Relaxed surfaces of ZnMg2As2 (Ibca)

Miller indices refer to the conventional cell with roughly a = 12.1 Å, b = 12.1 Å, c = 12.1 Å. A slab's termination, or an adsorbate's site, needn't be the most stable one. Unless it was free, the lattice is the bulk crystal's, which may come from another functional.

A (101) slab (32 As, 32 Mg and 16 Zn atoms), relaxed in r2SCAN+rVV10 with the first 40 atoms held:
80
Lattice="10.4843 0 0 3.3153 9.9463 0 0 0 29.6998" pbc="T T F"
As 8.951 6.452 11.409
Mg 10.32 1.641 11.492
Zn 2.914 4.196 11.544
Mg 5.075 1.806 11.636
Mg 8.031 3.937 11.592
As 5.491 4.344 11.614
As 12.391 9.318 11.614
Zn 6.447 6.743 11.684
Mg 9.845 8.855 11.736
As 2.398 1.729 11.82
Mg 3.012 7.876 13.436
Mg 10.122 5.537 13.524
Zn 3.232 0.233 13.69
As 5.813 0.412 13.739
As 9.289 2.917 13.706
As 2.229 5.385 13.739
Zn 8.395 0.59 13.787
As 5.654 7.853 13.771
Mg 1.446 2.894 14.042
Mg 4.82 5.233 13.954
Mg 5.097 1.915 15.741
As 12.544 9.041 15.658
Zn 8.495 4.027 15.793
Mg 9.867 8.964 15.841
As 2.551 1.452 15.863
As 9.451 6.425 15.863
Zn 12.028 6.574 15.933
Mg 6.911 6.833 15.885
Mg 4.622 9.129 15.985
As 5.991 4.318 16.069
Mg 1.533 2.956 17.685
Mg 8.731 0.495 17.773
Zn 4.836 5.582 17.939
Zn 3.492 0.421 18.036
As 5.982 0.533 17.955
As 9.406 3.001 17.988
As 2.347 5.47 18.02
As 5.822 7.974 17.988
Mg 10.082 5.507 18.203
Mg 6.795 3.046 18.291
As 5.232 3.938 7.001
As 2.432 1.146 7.171
As 9.13 6.149 7.156
Mg 11.457 6.912 7.51
As 12.6 9.182 7.454
Mg 2.747 3.653 7.623
Mg 10.429 1.574 7.717
Mg 7.658 4.164 7.687
Zn 4.53 9.058 7.746
Zn 4.887 1.787 7.911
Mg 8.171 7.654 8.995
Mg 4.828 5.233 9.23
Zn 8.154 0.371 9.423
Zn 9.955 5.261 9.375
As 5.666 0.206 9.537
As 9.031 2.78 9.452
As 2.022 5.338 9.463
As 5.567 7.735 9.508
Mg 2.945 0.333 9.691
Mg 2.924 7.841 9.77
As 2.31 1.68 19.899
Mg 7.021 6.831 20.013
Mg 4.754 9.13 20.068
Zn 10.113 9.419 20.097
As 12.695 9.472 20.109
Zn 10.252 2.03 20.241
As 5.742 4.562 20.188
Mg 12.307 6.92 20.242
Mg 3.18 4.07 20.332
As 9.608 6.833 20.373
Mg 3.625 0.656 21.812
Mg 7.024 3.032 21.756
Zn 10.633 5.025 21.792
Zn 4.589 6.282 21.812
As 6.038 8.163 22.22
As 6.149 0.563 22.332
Mg 8.755 0.578 22.343
As 9.518 3.002 22.393
As 2.449 5.467 22.4
Mg 8.615 8.079 22.369

A (011) slab (32 As, 32 Mg and 16 Zn atoms), relaxed in r2SCAN+rVV10 with the first 40 atoms held:
80
Lattice="10.4843 0 0 -3.2988 9.9518 0 0 0 29.5863" pbc="T T F"
Mg 1.474 1.118 11.407
Mg 6.719 0.909 11.473
As 5.688 3.463 11.536
Zn 1.235 8.465 11.463
As 9.282 1.234 11.568
As 2.39 6.21 11.568
As -1.254 8.476 11.601
Mg 8.329 3.738 11.73
Zn 4.894 5.823 11.674
Mg 6.481 8.651 11.664
Mg 1.496 4.68 13.45
As 2.176 9.784 13.475
Zn 4.794 2.322 13.564
Mg -2.068 6.881 13.572
As 2.212 2.187 13.692
As 5.805 7.163 13.692
Zn -0.369 2.053 13.819
Mg 3.194 7.446 13.811
As -1.05 4.543 13.909
Mg -0.37 9.647 13.933
Mg 6.58 0.637 15.653
Mg 5.13 5.676 15.72
Zn 6.716 8.504 15.71
As 9.222 0.912 15.847
As 5.628 3.141 15.815
As 2.381 5.851 15.783
As -1.264 8.117 15.815
Mg 8.19 3.466 15.91
Zn -0.109 5.862 15.92
Mg 2.951 3.257 15.977
As 5.761 7.196 17.721
Mg -0.093 9.447 17.697
Mg -0.005 2.186 17.819
Zn 3.183 7.059 17.811
As -1.095 4.575 17.938
As 2.498 9.551 17.938
Zn 5.112 2.092 18.066
Mg -2.184 6.965 18.058
As 2.534 1.955 18.155
Mg 5.089 9.656 18.18
As 9.093 1.194 7.146
As 5.494 3.405 7.121
As -1.658 8.197 7.189
Mg -0.616 5.8 7.264
As 1.98 6.105 7.329
Mg 1.156 0.805 7.409
Zn 3.246 4.039 7.638
Zn 6.777 1.442 7.731
Mg 6.228 8.685 7.725
Mg 0.817 8.45 7.801
Mg 6.514 4.665 9.1
As 1.959 2.424 9.187
Zn -0.727 2.237 9.279
Mg 3.305 7.305 9.312
Mg 4.537 2.215 9.444
As 2.317 9.748 9.376
As -1.399 4.766 9.459
Zn -2.028 7.299 9.549
Mg 1.186 4.901 9.657
As 5.851 7.11 9.659
Mg 5.338 5.83 19.877
Mg 0.058 5.676 20.008
As 2.631 5.909 19.957
As -0.9 8.236 19.987
As 9.614 1.049 20.128
Zn 8.462 3.35 20.06
As 5.946 3.218 20.16
Zn 1.711 0.673 20.337
Mg 3.162 3.381 20.261
Mg 1.742 8.493 20.285
Zn -2.195 6.899 21.485
Mg 4.985 1.364 21.81
Zn 3.591 7.121 21.824
Mg 5.194 9.424 21.807
Mg 0.244 2.639 21.96
As -1.18 4.708 22.141
As 2.567 1.899 22.306
Mg 6.784 4.508 22.261
As 6.018 6.941 22.298
As 2.781 9.208 22.622
